Relaxed structures: F-43m CuI(110) on P42/nmc ZrO2(100)

3 cells of CuI(110) on 4 of ZrO2(100), with [1-1-2] along [010]; the film is strained by +0.4% and −1.9% in the plane and +1.0% along its normal. The learned potential PET-MAD placed the film on the substrate, for up to three pairs of terminations. DFT then relaxed up to 6 Å on each side of the interface, with the rest of the substrate held and the rest of the film rigid, and the same atoms of each slab alone.

The interface (27 Cu, 27 I, 88 O and 44 Zr atoms), relaxed in r2SCAN+rVV10:
186
Lattice="7.1917 0 0 0 10.4024 0 0 0 51.2" pbc="T T F"
O 1.797 0.977 6.522
O 5.393 0.977 6.522
O 1.797 6.178 6.522
O 5.393 6.178 6.522
O 1.797 3.429 6.577
O 5.393 3.429 6.577
O 1.797 8.63 6.577
O 5.393 8.63 6.577
Zr 0 2.107 6.862
Zr 3.595 2.107 6.862
Zr 0 7.309 6.862
Zr 3.595 7.309 6.862
Zr 1.799 4.759 8.127
Zr 5.394 4.759 8.127
Zr 1.799 9.96 8.127
Zr 5.394 9.96 8.127
O 0.001 0.749 8.381
O 3.597 0.749 8.381
O 3.594 3.389 8.414
O 7.19 3.389 8.414
O 0.001 5.95 8.381
O 3.597 5.95 8.381
O 3.594 8.59 8.414
O 7.19 8.59 8.414
O 1.795 4.185 10.191
O 5.391 4.185 10.191
O 1.795 9.386 10.191
O 5.391 9.386 10.191
O 1.799 1.598 10.346
O 5.394 1.598 10.346
Zr 0.003 2.546 10.349
Zr 3.599 2.546 10.349
O 1.799 6.799 10.346
O 5.394 6.799 10.346
Zr 0.003 7.747 10.349
Zr 3.599 7.747 10.349
Zr 1.798 0 12.033
Zr 5.394 0 12.033
O 0 1.041 12.033
O 3.596 1.041 12.033
O 0 3.642 12.033
O 3.596 3.642 12.033
Zr 1.798 5.201 12.033
Zr 5.394 5.201 12.033
O 0 6.242 12.033
O 3.596 6.242 12.033
O 0 8.843 12.033
O 3.596 8.843 12.033
O 1.798 1.56 13.831
O 5.394 1.56 13.831
Zr 0 2.601 13.831
Zr 3.596 2.601 13.831
O 1.798 4.16 13.831
O 5.394 4.16 13.831
O 1.798 6.761 13.831
O 5.394 6.761 13.831
Zr 0 7.802 13.831
Zr 3.596 7.802 13.831
O 1.798 9.361 13.831
O 5.394 9.361 13.831
Zr 1.798 0 15.629
Zr 5.394 0 15.629
O 0 1.041 15.629
O 3.596 1.041 15.629
O 0 3.642 15.629
O 3.596 3.642 15.629
Zr 1.798 5.201 15.629
Zr 5.394 5.201 15.629
O 0 6.242 15.629
O 3.596 6.242 15.629
O 0 8.843 15.629
O 3.596 8.843 15.629
O 1.798 1.56 17.427
O 5.394 1.56 17.427
Zr 0 2.601 17.427
Zr 3.596 2.601 17.427
O 1.798 4.16 17.427
O 5.394 4.16 17.427
O 1.798 6.761 17.427
O 5.394 6.761 17.427
Zr 0 7.802 17.427
Zr 3.596 7.802 17.427
O 1.798 9.361 17.427
O 5.394 9.361 17.427
Zr 1.798 0 19.225
Zr 5.394 0 19.225
O 0 1.041 19.225
O 3.596 1.041 19.225
O 0 3.642 19.225
O 3.596 3.642 19.225
Zr 1.798 5.201 19.225
Zr 5.394 5.201 19.225
O 0 6.242 19.225
O 3.596 6.242 19.225
O 0 8.843 19.225
O 3.596 8.843 19.225
O 1.801 1.588 20.934
O 5.395 1.591 20.936
Zr 0.004 2.543 20.928
Zr 3.594 2.554 20.942
O 5.388 6.791 20.92
Zr 3.592 7.758 20.932
Zr 7.188 7.753 20.929
O 1.816 4.189 21.03
O 1.797 6.776 20.978
O 5.39 9.38 21.05
O 5.385 4.17 21.076
O 1.798 9.38 21.053
O 3.616 0.849 22.848
O 7.189 0.85 22.847
O 0.109 3.471 22.821
O 7.153 6.063 22.821
O 3.594 8.684 22.829
O 7.182 8.688 22.82
O 3.505 3.474 22.866
O 3.617 6.061 22.861
Zr 1.79 4.898 23.02
Zr 5.39 4.895 23.06
Zr 1.808 10.075 23.081
Zr 5.391 10.066 23.064
Zr 3.645 2.201 24.433
Zr 7.184 2.215 24.394
Zr 3.605 7.448 24.421
Zr 7.162 7.442 24.387
O 5.443 3.548 24.543
O 1.822 1.149 24.648
O 1.761 6.31 24.59
O 1.788 8.781 24.642
O 5.377 8.767 24.638
O 5.404 1.087 24.675
O 5.397 6.299 24.714
O 1.748 3.644 24.796
Cu 2.201 4.627 26.336
I 6.913 10.147 27.375
I 4.287 3.041 27.537
I 2.5 6.776 27.571
Cu 0.276 7.838 28.152
Cu 5.334 1.082 28.966
I 1.036 3.178 29.511
Cu 0.671 0.634 29.578
Cu 5.747 3.611 29.575
I 5.915 6.474 29.616
I 3.259 10.058 29.667
Cu 3.583 7.514 29.829
Cu 4.616 0.605 31.606
Cu 2.108 3.989 31.679
Cu 7.013 7.465 31.724
I 4.576 3.173 31.814
I 2.251 6.582 31.807
I 7.004 10.055 31.806
Cu 1.025 0.578 33.894
I 1.055 3.167 33.894
Cu 5.82 4.045 33.894
I 5.849 6.634 33.894
Cu 3.423 7.513 33.894
I 3.452 10.102 33.894
Cu 4.621 0.578 36.03
I 4.65 3.167 36.031
Cu 2.224 4.045 36.03
I 2.253 6.634 36.031
Cu 7.018 7.513 36.03
I 7.048 10.102 36.031
Cu 1.025 0.578 38.167
I 1.055 3.167 38.167
Cu 5.82 4.045 38.167
I 5.849 6.634 38.167
Cu 3.423 7.513 38.167
I 3.452 10.102 38.167
I 4.604 3.114 40.244
I 2.206 6.582 40.244
I 7.001 10.049 40.244
Cu 4.595 0.533 40.417
Cu 2.197 4.001 40.417
Cu 6.992 7.468 40.417
I 0.869 3.098 42.394
I 5.663 6.565 42.394
I 3.266 10.032 42.394
Cu 0.693 0.494 42.539
Cu 5.487 3.962 42.539
Cu 3.09 7.429 42.539
Cu 5.307 0.791 43.431
Cu 2.91 4.258 43.431
Cu 0.513 7.726 43.431
I 4.655 2.925 44.699
I 2.258 6.393 44.699
I 7.053 9.86 44.699

The strained slab of F-43m CuI(110) alone (27 Cu and 27 I atoms), relaxed in r2SCAN+rVV10:
54
Lattice="7.1917 0 0 0 10.4024 0 0 0 30.72" pbc="T T F"
I 4.716 2.936 6.68
I 2.318 6.404 6.68
I 7.113 9.871 6.681
Cu 5.323 0.764 7.907
Cu 2.926 4.233 7.908
Cu 0.528 7.7 7.907
Cu 0.704 0.536 8.845
Cu 5.499 4.004 8.844
Cu 3.102 7.472 8.845
I 0.895 3.14 9.015
I 5.689 6.607 9.014
I 3.292 10.075 9.014
Cu 4.6 0.554 11.021
Cu 2.203 4.021 11.021
Cu 6.998 7.489 11.021
I 4.616 3.144 11.142
I 2.219 6.611 11.142
I 7.013 10.079 11.142
Cu 1.027 0.584 13.235
I 1.056 3.173 13.236
Cu 5.822 4.051 13.235
I 5.851 6.641 13.236
Cu 3.424 7.519 13.235
I 3.454 10.108 13.236
Cu 4.623 0.584 15.372
I 4.652 3.173 15.372
Cu 2.226 4.051 15.372
I 2.255 6.641 15.372
Cu 7.02 7.519 15.372
I 7.049 10.108 15.372
Cu 1.027 0.584 17.509
I 1.056 3.173 17.509
Cu 5.822 4.051 17.509
I 5.851 6.641 17.509
Cu 3.424 7.519 17.509
I 3.454 10.108 17.509
I 4.605 3.121 19.585
I 2.208 6.588 19.585
I 7.003 10.056 19.585
Cu 4.596 0.539 19.759
Cu 2.199 4.007 19.759
Cu 6.994 7.474 19.759
I 0.871 3.104 21.736
I 5.665 6.571 21.736
I 3.268 10.039 21.736
Cu 0.694 0.5 21.881
Cu 5.489 3.968 21.881
Cu 3.092 7.435 21.881
Cu 5.309 0.797 22.773
Cu 2.912 4.264 22.773
Cu 0.515 7.732 22.773
I 4.657 2.931 24.04
I 2.26 6.399 24.04
I 7.054 9.866 24.04
